Computed properties of Ti4CuGa (I422)

This crystal was derived from Ta4CuGa (I422; itself a constructed crystal) by replacing Ta by Ti.

How was it computed?
We optimised the atoms and lattice with plane-wave r2SCAN in our DFT code, keeping the symmetry. For comparison we relaxed it with PBEsol (our DFT code).

Computing times, on virtual CPUs of a shared AMD EPYC server
Method | k-points | One run
r2SCAN (our DFT code) | 9×9×9 | 55 s on 1 CPU
PBEsol (our DFT code) | 9×9×9 | 36 s on 1 CPU
TM (VASP) | 9×9×9 | not given
TPSS (VASP) | 9×9×9 | not given
HSE06 (our DFT code) | 7×7×7 | 64 s on 4 CPUs
PBEsol+DMFT (w2dynamics) | 10×10×10 | not given
One run is the wall time to compute the 6-atom cell from scratch, at fixed geometry with those k-points, plus any analysis of its bands, orbitals and charges, which differs between methods. DMFT's k-points and times are for primitive cells, which can have fewer atoms, and one run covers its bands and all the iterations of its loop.

The plasma energy is the unscreened one, from the bands' slopes on the Fermi surface, which was sampled on a fine grid of its own, and not on the k-mesh. It is not the plasmon's energy, which is shifted by transitions between bands. Among metals that have been measured, Drude fits to optical data mostly come within 10% of such values for simple and noble metals. They are up to about 40% lower for transition metals and their compounds, and lower still for strongly correlated ones. The mean over directions is a root mean square. The product ρλ of resistivity and mean free path follows from the Fermi surface alone, which was sampled on a fine grid of its own, and not on the k-mesh. It assumes one mean free path λ for all electrons, and gives neither ρ nor λ by itself. The smaller it is, the less resistivity a thin film's or wire's surfaces add. As a guide to real films it is rough: among metals that have been measured, fits to resistivity against thickness match it for some, and are larger for most, at times tenfold. The mean over directions is a harmonic one.

Where are the atoms?
The crystal is tetragonal (I422). Its primitive cell in JSON:
{"lattice_angstrom": [[-3.1782, 3.1782, 2.3666], [3.1782, -3.1782, 2.3666], [3.1782, 3.1782, -2.3666]], "species": ["Cu", "Ga", "Ti", "Ti", "Ti", "Ti"], "fractional": [[0.0, 0.0, 0.0], [0.5, 0.5, 0.0], [0.1004, 0.6004, 0.2008], [0.6004, 0.3996, 0.5], [0.3996, 0.8996, 0.7992], [0.8996, 0.1004, 0.5]]}

What does the calculation predict?
Property | r2SCAN | PBEsol
Formation energy (eV/atom) | −0.181 | −0.174
Volume per atom (Å³) | 15.94 | 15.56
Drude plasma energy (mean over directions), in eV | 2.62 | 2.61
Resistivity times mean free path, ρλ (mean over directions), in 10⁻¹⁶ Ω m² | 13.4 | 14.8

It has no band gap in r2SCAN, and the states at the Fermi level are mainly Ti d. It has none in HSE06 either. Dynamical mean-field theory (PBEsol+DMFT in w2dynamics; U = 3.7 eV and J = 0.57 eV on Ti d) describes the paramagnet at 600 K. Such results depend on U and J. The paramagnet is a Fermi liquid. It has a mass enhancement of 1.2 and no large unscreened d moment.

What is known of its stability?
At 0 K, r2SCAN finds no imaginary vibration in a supercell of 48 atoms.